Relaxed crystal structures

AuSi (Imma), relaxed in r2SCAN+rVV10:
{"group": "Imma", "cell": {"a": 3.79, "b": 4.902, "c": 8.406}, "sites": [["Au", "4e", 0, 0.25, 0.1133], ["Si", "4e", 0, 0.25, 0.8257]]}

AuGe (P63/mmc), no spin, relaxed in r2SCAN+rVV10:
{"group": "P6_3/mmc", "cell": {"a": 4.006, "c": 5.564}, "sites": [["Au", "2a", 0, 0, 0], ["Ge", "2c", "1/3", "2/3", 0.25]]}

Ta3Ir5 (Cmmm), relaxed in r2SCAN+rVV10:
{"group": "Cmmm", "cell": {"a": 7.721, "b": 8.024, "c": 3.949}, "sites": [["Ta", "2a", 0, 0, 0], ["Ta", "4j", 0, 0.2703, 0.5], ["Ir", "2b", 0.5, 0, 0], ["Ir", "4e", 0.25, 0.25, 0], ["Ir", "4h", 0.2429, 0, 0.5]]}

Ba2As (R-3m), relaxed in r2SCAN+rVV10:
{"group": "R-3m", "cell": {"a": 4.762, "c": 23.117}, "sites": [["As", "3a", 0, 0, 0], ["Ba", "6c", 0, 0, 0.2589]]}
